Relaxed structures: Fm-3m CaS(100) on P213 ZrOS(100)

2 cells of CaS(100) on 1 of ZrOS(100), with [010] along [010]; the film is strained by +0.4% and +0.4% in the plane and +0.1% along its normal. The learned potential PET-MAD placed the film on the substrate, for up to three pairs of terminations. DFT then relaxed up to 6 Å on each side of the interface, with the rest of the substrate held and the rest of the film rigid, and the same atoms of each slab alone.

The interface (14 Ca, 14 O, 28 S and 14 Zr atoms), relaxed in r2SCAN+rVV10:
70
Lattice="5.708 0 0 0 5.708 0 0 0 51.2" pbc="T T F"
O 0.837 0.576 6.661
Zr 4.854 1.415 6.83
S 3.427 5.129 6.76
O 3.295 2.33 7.81
S 0.43 3.29 7.767
Zr 1.885 0.961 8.3
Zr 3.895 3.849 9.074
S 5.213 0.503 9.524
O 2.337 5.128 9.599
S 2.393 2.365 10.62
O 5.17 3.416 10.669
Zr 1.05 4.66 11.137
Zr 4.686 1.832 11.926
O 0.54 0.54 12.408
S 3.327 5.235 12.475
S 0.473 3.327 13.421
O 3.394 2.314 13.488
Zr 1.832 1.022 13.97
Zr 3.876 3.876 14.78
S 5.235 0.473 15.329
O 2.314 5.168 15.262
S 2.381 2.381 16.275
O 5.168 3.394 16.342
Zr 1.022 4.686 16.825
Zr 4.686 1.832 17.634
O 0.54 0.54 18.116
S 3.327 5.235 18.183
S 0.473 3.327 19.129
O 3.394 2.314 19.196
Zr 1.832 1.022 19.678
Zr 3.901 3.879 20.493
O 2.309 5.137 20.918
S 5.233 0.483 21.005
S 2.375 2.352 22.047
O 5.179 3.402 22.055
Zr 1.038 4.708 22.506
Zr 4.68 1.853 23.352
O 0.418 0.517 23.808
S 3.244 5.218 23.841
S 0.62 3.421 24.812
Zr 1.922 1.318 24.948
O 3.727 2.047 25.14
S 1.503 1.196 27.444
Ca 4.372 1.438 27.379
Ca 1.455 4.102 27.503
S 4.305 4.26 27.622
S 4.346 1.343 30.313
S 1.476 4.15 30.336
Ca 4.332 4.194 30.33
Ca 1.493 1.299 30.379
S 1.484 1.319 33.171
Ca 4.338 1.319 33.171
Ca 1.484 4.173 33.171
S 4.338 4.173 33.171
Ca 1.484 1.319 36.016
S 4.338 1.319 36.016
S 1.484 4.173 36.016
Ca 4.338 4.173 36.016
S 1.484 1.319 38.861
Ca 4.338 1.319 38.861
Ca 1.484 4.173 38.861
S 4.338 4.173 38.861
Ca 1.488 1.32 41.715
S 4.34 1.32 41.68
S 1.486 4.174 41.68
Ca 4.342 4.174 41.715
Ca 4.343 1.319 44.468
Ca 1.489 4.173 44.468
S 1.489 1.32 44.551
S 4.343 4.174 44.551

The strained slab of Fm-3m CaS(100) alone (14 Ca and 14 S atoms), relaxed in r2SCAN+rVV10:
28
Lattice="5.708 0 0 0 5.708 0 0 0 30.24" pbc="T T F"
S 1.496 1.317 6.584
S 4.35 4.171 6.584
Ca 4.35 1.316 6.678
Ca 1.496 4.17 6.678
Ca 1.495 1.317 9.429
Ca 4.349 4.171 9.429
S 4.349 1.317 9.451
S 1.495 4.171 9.451
S 1.494 1.317 12.275
Ca 4.348 1.317 12.275
Ca 1.494 4.171 12.275
S 4.348 4.171 12.275
Ca 1.494 1.317 15.12
S 4.348 1.317 15.12
S 1.494 4.171 15.12
Ca 4.348 4.171 15.12
S 1.494 1.317 17.965
Ca 4.348 1.317 17.965
Ca 1.494 4.171 17.965
S 4.348 4.171 17.965
Ca 1.498 1.318 20.819
S 4.35 1.318 20.784
S 1.496 4.172 20.784
Ca 4.352 4.172 20.819
Ca 4.353 1.316 23.572
Ca 1.498 4.17 23.572
S 1.498 1.318 23.654
S 4.352 4.172 23.654

The interface (14 Ca, 14 O, 28 S and 14 Zr atoms), relaxed in r2SCAN+rVV10:
70
Lattice="5.708 0 0 0 5.708 0 0 0 51.2" pbc="T T F"
S 2.578 2.355 6.555
O 5.412 3.293 6.713
Zr 1.189 4.28 7.398
Zr 4.662 1.896 7.946
O 0.548 0.471 8.217
S 3.433 5.222 8.468
O 3.439 2.306 9.566
S 0.511 3.268 9.556
Zr 1.829 0.99 9.852
Zr 3.849 3.899 10.829
O 2.299 5.192 11.233
S 5.26 0.463 11.307
S 2.381 2.381 12.275
O 5.168 3.394 12.342
Zr 1.022 4.686 12.824
Zr 4.686 1.832 13.634
O 0.54 0.54 14.116
S 3.327 5.235 14.183
S 0.473 3.327 15.129
O 3.394 2.314 15.196
Zr 1.832 1.022 15.678
Zr 3.876 3.876 16.488
S 5.235 0.473 17.037
O 2.314 5.168 16.97
S 2.381 2.381 17.983
O 5.168 3.394 18.05
Zr 1.022 4.686 18.532
Zr 4.686 1.832 19.341
O 0.54 0.54 19.824
S 3.327 5.235 19.891
S 0.457 3.318 20.846
O 3.414 2.34 20.945
Zr 1.849 1.042 21.338
Zr 3.902 3.863 22.307
S 5.229 0.422 22.648
O 2.235 5.111 22.552
S 2.366 2.325 23.711
O 5.293 3.271 23.9
Zr 1.068 4.737 24.202
Zr 4.6 1.579 24.904
S 3.389 5.051 25.199
O 0.523 0.606 25.411
Ca 1.289 1.271 27.476
S 4.119 1.615 27.549
S 1.133 4.116 27.606
Ca 4.037 4.375 27.708
S 1.228 1.375 30.396
Ca 4.083 1.45 30.441
Ca 1.196 4.233 30.402
S 4.048 4.306 30.469
Ca 1.21 1.413 33.259
S 4.064 1.413 33.259
S 1.21 4.267 33.259
Ca 4.064 4.267 33.259
S 1.21 1.413 36.104
Ca 4.064 1.413 36.104
Ca 1.21 4.267 36.104
S 4.064 4.267 36.104
Ca 1.21 1.413 38.949
S 4.064 1.413 38.949
S 1.21 4.267 38.949
Ca 4.064 4.267 38.949
S 1.212 1.414 41.768
Ca 4.068 1.414 41.802
Ca 1.214 4.268 41.802
S 4.066 4.268 41.768
Ca 1.215 1.412 44.555
S 4.069 1.414 44.638
S 1.215 4.268 44.638
Ca 4.069 4.266 44.555

The interface (14 Ca, 14 O, 28 S and 14 Zr atoms), relaxed in r2SCAN+rVV10:
70
Lattice="5.708 0 0 0 5.708 0 0 0 53.76" pbc="T T F"
S 5.55 0.614 7.023
O 5.296 3.346 8.041
Zr 0.767 4.808 8.574
Zr 4.797 1.88 9.201
S 3.228 5.301 9.554
O 0.475 0.588 9.931
O 3.336 2.386 10.673
S 0.463 3.357 10.834
Zr 1.879 1.055 11.326
Zr 3.884 3.859 12.067
O 2.33 5.158 12.55
S 5.209 0.477 12.667
S 2.381 2.381 13.584
O 5.168 3.394 13.651
Zr 1.022 4.686 14.133
Zr 4.686 1.832 14.942
O 0.54 0.54 15.425
S 3.327 5.235 15.492
S 0.473 3.327 16.438
O 3.394 2.314 16.505
Zr 1.832 1.022 16.987
Zr 3.876 3.876 17.796
S 5.235 0.473 18.346
O 2.314 5.168 18.279
S 2.381 2.381 19.291
O 5.168 3.394 19.359
Zr 1.022 4.686 19.841
Zr 4.686 1.832 20.65
O 0.54 0.54 21.133
S 3.327 5.235 21.2
O 3.367 2.309 22.189
S 0.479 3.33 22.153
Zr 1.827 1.015 22.714
Zr 3.83 3.864 23.475
S 5.198 0.499 23.984
O 2.355 5.205 24.051
O 5.097 3.396 24.99
S 2.429 2.374 25.087
Zr 0.913 4.638 25.445
Zr 4.917 1.788 26.391
O 0.549 0.423 26.726
S 0.554 3.385 27.593
S 4.132 1.429 28.999
Ca 1.402 1.537 29.518
Ca 4.419 4.356 29.646
S 1.634 4.534 30.016
S 1.45 1.581 32.528
S 4.364 4.395 32.54
Ca 4.306 1.543 32.591
Ca 1.495 4.423 32.625
Ca 1.48 1.561 35.402
S 4.334 1.561 35.402
S 1.48 4.415 35.402
Ca 4.334 4.415 35.402
S 1.48 1.561 38.247
Ca 4.334 1.561 38.247
Ca 1.48 4.415 38.247
S 4.334 4.415 38.247
Ca 1.48 1.561 41.092
S 4.334 1.561 41.092
S 1.48 4.415 41.092
Ca 4.334 4.415 41.092
S 1.482 1.561 43.911
Ca 4.338 1.561 43.946
Ca 1.484 4.415 43.946
S 4.336 4.415 43.911
Ca 1.485 1.56 46.699
Ca 4.339 4.414 46.699
S 4.338 1.561 46.781
S 1.484 4.415 46.781
